Relaxed structures from a DFT study of C on N's site next to a vacancy of O in Si2N2O (Cmc21)

They can include metastable forms, forms that only their symmetry keeps from distorting, and reference structures, such as a clean host or a free molecule. Many lattices were held, and may come from another functional. Learned potentials proposed many of the starting structures, and made any amorphous part.

A supercell with the defect (1 C, 63 N, 31 O and 64 Si atoms, charge +1), relaxed in r2SCAN:
159
Lattice="4.4423 8.2515 -9.7118 -4.4423 -8.2515 -9.7118 -13.327 -2.7505 0" pbc="T T T"
N -1.918 -0.685 -18.671
Si -11.735 -3.579 -17.002
Si -10.457 -0.828 -17.002
Si -7.318 -0.835 -16.997
Si -1.548 -0.817 -16.991
O -13.312 -3.912 -16.755
O -8.887 -1.163 -16.742
N -6.372 -2.068 -16.251
N -11.389 -2.061 -16.242
N -2.491 -2.049 -16.232
N -6.953 0.679 -16.246
N -1.929 0.684 -16.241
Si -7.317 -4.675 -14.569
Si -11.759 -1.925 -14.573
Si -6.008 -1.931 -14.578
Si -2.866 -1.907 -14.553
Si -10.451 0.828 -14.581
Si -7.315 0.82 -14.575
Si -1.567 0.833 -14.566
Si -10.451 -4.666 -14.543
O -8.879 -4.334 -14.286
O -4.44 -1.586 -14.32
O -8.885 1.149 -14.301
O 0.002 1.163 -14.311
N -10.823 -6.185 -13.801
N -11.384 -3.424 -13.798
N -6.368 -3.445 -13.825
N -2.503 -3.427 -13.818
N -10.833 -0.678 -13.813
N -6.957 -0.703 -13.832
N -1.931 -0.677 -13.808
N -6.386 2.067 -13.834
N -2.501 2.067 -13.817
Si -6.012 -3.609 -12.155
Si -10.461 -0.858 -12.157
Si -7.311 -0.861 -12.165
Si -5.996 1.961 -12.172
Si 1.544 4.723 -12.192
Si -10.456 -6.343 -12.133
Si -7.318 -6.344 -12.149
Si -11.759 -3.597 -12.139
Si -2.87 -3.577 -12.141
Si -1.573 -0.826 -12.133
Si -2.864 1.925 -12.144
Si -1.585 4.674 -12.142
O -8.885 -6.674 -11.88
O -13.329 -3.904 -11.869
O -4.44 -3.914 -11.889
O -8.892 -1.115 -11.878
O -4.437 1.603 -11.903
O -0.001 4.36 -11.888
N -15.257 -7.558 -11.392
N -11.39 -7.577 -11.381
N -10.825 -4.827 -11.381
N -6.944 -4.838 -11.391
N -11.387 -2.079 -11.378
N -6.403 -2.104 -11.396
N -2.507 -2.064 -11.39
N -10.887 0.681 -11.399
N -6.893 0.652 -11.434
N -1.946 0.684 -11.383
N -2.479 3.423 -11.385
N -6.354 3.472 -11.432
N 1.945 6.192 -11.394
Si -10.986 0.737 -9.751
Si -6.804 0.722 -9.758
Si -16.202 -10.148 -9.717
Si -14.892 -7.413 -9.716
Si -11.757 -7.431 -9.709
Si -6.007 -7.418 -9.719
Si -10.449 -4.698 -9.711
Si -7.321 -4.706 -9.718
Si -11.797 -2 -9.72
Si -6.009 -2.014 -9.728
Si -2.873 -1.925 -9.717
Si -1.608 0.836 -9.708
Si -5.99 3.642 -9.741
Si -2.873 3.596 -9.717
Si -1.578 6.327 -9.711
Si 1.566 6.39 -9.732
O -13.323 -7.083 -9.457
O -4.448 -7.064 -9.467
O -8.885 -4.342 -9.463
O -4.456 -1.609 -9.484
O -0.018 1.163 -9.466
O -4.416 4.037 -9.526
O 0 6.672 -9.473
N -15.267 -8.916 -8.962
N -11.394 -8.945 -8.958
N -10.811 -6.202 -8.957
N -6.971 -6.213 -8.961
N -11.392 -3.461 -8.953
N -6.367 -3.492 -8.957
N -2.503 -3.428 -8.962
N -6.947 -0.763 -8.976
N -1.955 -0.678 -8.962
N -2.545 2.073 -8.954
N -1.898 4.805 -8.962
N -6.935 4.862 -8.963
N -10.883 -0.703 -8.948
C -6.356 2.107 -8.937
N 1.929 4.854 -8.931
Si -10.454 -6.34 -7.281
Si -7.319 -6.341 -7.28
Si -11.758 -3.592 -7.274
Si -6.012 -3.6 -7.276
Si -2.868 -3.578 -7.289
Si -10.464 -0.825 -7.255
Si -7.3 -0.828 -7.275
Si -1.572 -0.822 -7.291
Si -2.883 1.926 -7.267
Si -1.571 4.671 -7.283
Si -6 1.933 -7.221
Si 1.569 4.696 -7.22
O -8.889 -1.144 -7.109
O -8.886 -6.673 -7.015
O -13.329 -3.912 -7.04
O -4.438 -3.908 -7.025
O 0.008 4.337 -7.027
O -4.428 1.595 -6.908
N -15.26 -7.564 -6.536
N -10.818 -4.821 -6.537
N -6.948 -4.83 -6.53
N -11.391 -2.066 -6.535
N -6.396 -2.085 -6.531
N -2.506 -2.06 -6.544
N -10.812 0.694 -6.527
N -6.93 0.658 -6.498
N -1.92 0.692 -6.543
N -2.5 3.44 -6.53
N -6.382 3.452 -6.487
Si -10.457 -4.668 -4.864
Si -7.316 -4.677 -4.857
Si -11.76 -1.915 -4.856
Si -6.02 -1.926 -4.855
Si -2.873 -1.905 -4.879
Si -1.569 0.835 -4.867
Si -10.446 0.835 -4.84
Si -7.305 0.819 -4.836
O -8.887 -4.344 -4.608
O -4.445 -1.6 -4.612
O -8.878 1.16 -4.598
O 0 1.172 -4.608
N -11.395 -3.427 -4.122
N -6.382 -3.439 -4.104
N -2.494 -3.421 -4.124
N -10.82 -0.679 -4.109
N -6.947 -0.695 -4.089
N -1.937 -0.679 -4.115
N -2.507 2.063 -4.108
Si -11.754 -3.562 -2.444
Si -10.458 -0.822 -2.429
Si -7.321 -0.836 -2.419
Si -1.557 -0.82 -2.446
O -13.322 -3.917 -2.188
O -8.891 -1.164 -2.175
N -6.388 -2.074 -1.669
N -11.407 -2.048 -1.686
N -1.938 0.675 -1.679
